Relaxed structures: Fm-3m ScB12(100) on Fm-3m RbI(100)

1 cell of ScB12(100) on 1 of RbI(100), with [01-1] along [011]; the film is strained by −1.1% and −1.1% in the plane and +1.0% along its normal. The learned potential PET-MAD placed the film on the substrate, for up to three pairs of terminations. DFT then relaxed up to 6 Å on each side of the interface, with the rest of the substrate held and the rest of the film rigid, and the same atoms of each slab alone.

The interface (36 B, 5 I, 5 Rb and 3 Sc atoms), relaxed in r2SCAN+rVV10:
49
Lattice="5.1726 0 0 0 5.1726 0 0 0 40.32" pbc="T T F"
Rb 0.001 0.005 6.527
I 2.586 2.59 6.503
I 5.168 0.002 10.173
Rb 2.597 2.596 10.166
Rb 0 0 13.831
I 2.586 2.586 13.831
Rb 2.604 2.571 17.476
I 0.017 5.158 17.456
Rb 0.06 5.108 21.076
I 2.617 2.553 21.151
B 3.851 0.077 24.05
B 5.1 1.326 24.05
Sc 2.811 2.367 24.297
B 0.12 2.969 24.301
B 2.208 5.057 24.3
B 1.201 3.976 25.123
B 1.095 0.688 25.265
B 4.489 4.083 25.267
B 4.535 0.642 25.522
B 1.946 3.231 26.471
B 1.896 1.491 26.551
B 3.687 3.282 26.552
B 3.678 1.5 26.681
B 2.701 0.63 27.837
B 1.05 2.449 27.797
B 4.548 2.476 27.837
B 2.726 4.129 27.797
Sc 0.177 5 27.915
B 1.888 1.538 29.086
B 3.645 1.537 29.079
B 1.881 3.295 29.088
B 3.636 3.293 29.085
B 1.035 0.689 30.286
B 4.454 0.726 30.299
B 1.075 4.104 30.308
B 4.493 4.149 30.276
Sc 2.762 2.415 31.339
B 0.131 1.571 31.565
B 0.198 3.264 31.564
B 1.919 4.968 31.564
B 3.614 5.036 31.567
B 1.199 0.856 32.764
B 4.323 3.977 32.784
B 4.71 0.471 32.981
B 0.818 4.364 32.978
B 3.75 1.421 33.835
B 2.181 1.838 33.759
B 3.341 2.994 33.762
B 1.77 3.41 33.831

The slab of Fm-3m RbI(100) alone (5 I and 5 Rb atoms), relaxed in r2SCAN+rVV10:
10
Lattice="5.1726 0 0 0 5.1726 0 0 0 28" pbc="T T F"
Rb 0.001 0.005 6.694
I 2.586 2.59 6.669
I 5.168 0.002 10.339
Rb 2.597 2.596 10.332
Rb 0 0 13.997
I 2.586 2.586 13.997
I 0.008 5.159 17.65
Rb 2.594 2.569 17.665
I 2.593 2.557 21.331
Rb 0.009 5.135 21.289

The strained slab of Fm-3m ScB12(100) alone (36 B and 3 Sc atoms), relaxed in r2SCAN+rVV10:
39
Lattice="5.1726 0 0 0 5.1726 0 0 0 23.04" pbc="T T F"
B 3.856 0.068 6.613
B 5.111 1.323 6.613
B 0.135 2.964 6.879
B 2.215 5.044 6.877
Sc 2.842 2.339 6.971
B 1.219 3.961 7.714
B 1.097 0.671 7.854
B 4.509 4.085 7.856
B 4.53 0.651 8.088
B 1.958 3.221 9.075
B 1.892 1.474 9.151
B 3.706 3.288 9.152
B 3.674 1.505 9.256
B 2.719 0.625 10.431
B 1.056 2.436 10.395
B 4.554 2.46 10.431
B 2.74 4.123 10.394
Sc 0.183 4.995 10.496
B 1.898 1.528 11.684
B 3.655 1.528 11.677
B 1.892 3.286 11.686
B 3.647 3.284 11.683
B 1.045 0.68 12.884
B 4.465 0.717 12.897
B 1.085 4.095 12.906
B 4.504 4.14 12.874
Sc 2.772 2.406 13.937
B 0.141 1.561 14.163
B 0.208 3.255 14.162
B 1.929 4.959 14.162
B 3.625 5.027 14.165
B 1.209 0.847 15.362
B 4.333 3.967 15.381
B 4.72 0.462 15.579
B 0.828 4.355 15.575
B 3.76 1.412 16.433
B 2.191 1.829 16.357
B 3.352 2.985 16.36
B 1.78 3.4 16.429

The interface (36 B, 5 I, 5 Rb and 3 Sc atoms), relaxed in r2SCAN+rVV10:
49
Lattice="5.1726 0 0 0 5.1726 0 0 0 40.32" pbc="T T F"
I 2.586 2.59 6.634
Rb 0.001 0.005 6.658
I 5.168 0.002 10.304
Rb 2.597 2.596 10.296
Rb 0 0 13.961
I 2.586 2.586 13.961
Rb 2.464 2.545 17.605
I 5.051 5.133 17.627
Rb 4.776 0.025 21.311
I 2.324 2.61 21.252
B 2.624 1.731 23.548
B 2.262 0.15 23.727
B 1.091 1.271 24.06
B 0.795 4.812 24.084
B 3.526 2.594 24.625
B 4.846 3.896 24.784
B 3.137 4.235 24.777
B 0.001 2.184 24.998
B 3.978 1.506 26.125
B 2.457 3.277 26.109
B 3.973 4.97 26.121
B 0.751 3.281 26.153
Sc 1.527 0.651 26.429
B 3.207 2.351 27.403
B 4.98 2.359 27.381
B 5.015 4.155 27.36
B 3.272 4.082 27.491
B 0.636 1.531 28.623
B 2.39 1.539 28.628
B 0.635 4.948 28.629
B 2.394 4.954 28.634
B 3.292 0.721 29.87
B 4.974 0.696 29.906
B 1.474 2.37 29.905
Sc 4.103 3.236 29.858
B 1.448 4.051 29.869
B 2.445 4.898 31.014
B 0.656 1.516 31.221
B 2.41 1.502 31.169
B 0.67 4.934 31.169
B 3.299 4.046 32.197
B 3.205 2.318 32.464
B 5.026 4.142 32.468
B 5.086 2.256 32.571
Sc 1.573 0.599 33.309
B 4.027 1.203 33.431
B 0.964 3.317 33.434
B 2.593 3.51 33.693
B 3.832 4.75 33.696

The strained slab of Fm-3m ScB12(100) alone (36 B and 3 Sc atoms), relaxed in r2SCAN+rVV10:
39
Lattice="5.1726 0 0 0 5.1726 0 0 0 23.04" pbc="T T F"
B 0.857 0.004 6.421
B 0.395 1.503 6.64
B 2.357 4.714 6.639
B 2.002 1.149 6.801
B 4.673 2.531 7.465
B 3.386 3.82 7.463
B 5.051 4.197 7.489
B 2.999 2.146 7.777
B 0.59 3.335 8.849
B 4.183 4.904 8.85
B 4.17 1.434 8.888
B 2.293 3.326 8.887
Sc 1.475 0.63 9.149
B 4.994 2.323 10.114
B 3.204 2.353 10.113
B 3.185 4.134 10.127
B 4.919 4.064 10.228
B 0.641 1.524 11.358
B 2.395 1.532 11.364
B 0.639 4.942 11.364
B 2.398 4.948 11.369
B 3.296 0.715 12.605
B 4.978 0.689 12.641
B 1.478 2.363 12.64
Sc 4.108 3.23 12.593
B 1.452 4.044 12.604
B 2.45 4.891 13.749
B 2.415 1.495 13.904
B 0.674 4.927 13.905
B 0.66 1.51 13.956
B 3.303 4.039 14.932
B 3.21 2.311 15.199
B 5.031 4.136 15.203
B 5.091 2.249 15.306
Sc 1.577 0.592 16.044
B 4.031 1.197 16.166
B 0.969 3.311 16.169
B 2.598 3.504 16.428
B 3.836 4.743 16.431
